Relaxed point defects in ZnAl3Ag4Mg8Te16 (Pm)

Each is one defect in a periodic cell, named by the atoms that it adds and removes. Nearby atoms may have rearranged, and its site needn't be the most stable one. Unless it was free, the lattice is the bulk crystal's, which may come from another functional.

One Mg vacancy (Ag8Al6Mg15Te32Zn2, net moment 0.6 μB), relaxed in r2SCAN:
63
Lattice="10.7169 -8.9797 0.1282 -10.7169 -8.9797 -0.1282 0.5639 8.9797 -10.7132" pbc="T T T"
Te -0.816 -4.448 -10.574
Te -0.936 4.485 -10.649
Te -1.117 0.02 -10.502
Te 9.586 0.009 -10.444
Te 3.548 -4.76 -10.023
Mg 4.982 -2.286 -9.766
Mg -5.816 -2.173 -9.785
Mg 4.977 2.239 -9.762
Te 3.327 4.489 -9.742
Te -7.291 0.157 -9.563
Te 3.372 -0.04 -9.361
Mg -1.277 -6.724 -8.999
Mg -1.248 -2.225 -8.922
Mg 9.451 -2.246 -8.876
Mg -1.378 2.291 -8.941
Te -3.928 2.324 -7.85
Te -3.829 -6.652 -7.813
Te -3.819 -2.348 -7.781
Te 6.891 -2.353 -7.713
Ag -8.488 -4.489 -7.295
Al 2.153 -8.966 -7.179
Te 0.663 -11.135 -6.964
Ag 2.22 -4.585 -7.006
Al 2.159 0.022 -7.026
Te 0.648 2.168 -6.978
Te 0.613 -6.828 -6.927
Te 0.738 -2.21 -6.925
Al -4.097 -4.509 -6.318
Ag -4.152 0.042 -6.266
Al 6.674 -4.534 -6.245
Ag 6.491 -0.032 -6.158
Te -6.524 -4.476 -5.299
Te 3.901 -8.932 -5.198
Te 4.27 -4.451 -5.167
Te 3.908 0.118 -5.035
Mg -0.748 2.238 -4.568
Mg -0.691 -11.141 -4.52
Mg -0.68 -2.268 -4.465
Mg -0.679 -6.753 -4.413
Te -2.379 -4.515 -4.303
Te 8.426 -4.445 -4.278
Te -2.36 -8.946 -4.181
Te -2.278 -0.021 -4.224
Mg 3.769 -11.192 -3.597
Mg 3.819 -6.685 -3.543
Mg -7.069 -6.557 -3.517
Mg 3.803 -2.233 -3.535
Te -9.658 -6.726 -2.557
Te 1.214 -11.267 -2.441
Te 1.254 -6.674 -2.382
Te 1.232 -2.326 -2.393
Ag -3.455 -13.445 -1.815
Zn -3.134 -9.536 -1.811
Ag -3.678 -4.333 -1.773
Zn 7.323 -8.896 -1.727
Te -5.091 -11.168 -1.556
Te 5.625 -10.934 -1.533
Te 5.721 -6.806 -1.508
Al 0.951 -13.482 -1.076
Te -5.75 -6.055 -0.971
Al 0.946 -4.498 -0.939
Ag -9.76 -9.03 -0.828
Ag 0.94 -8.986 -0.745
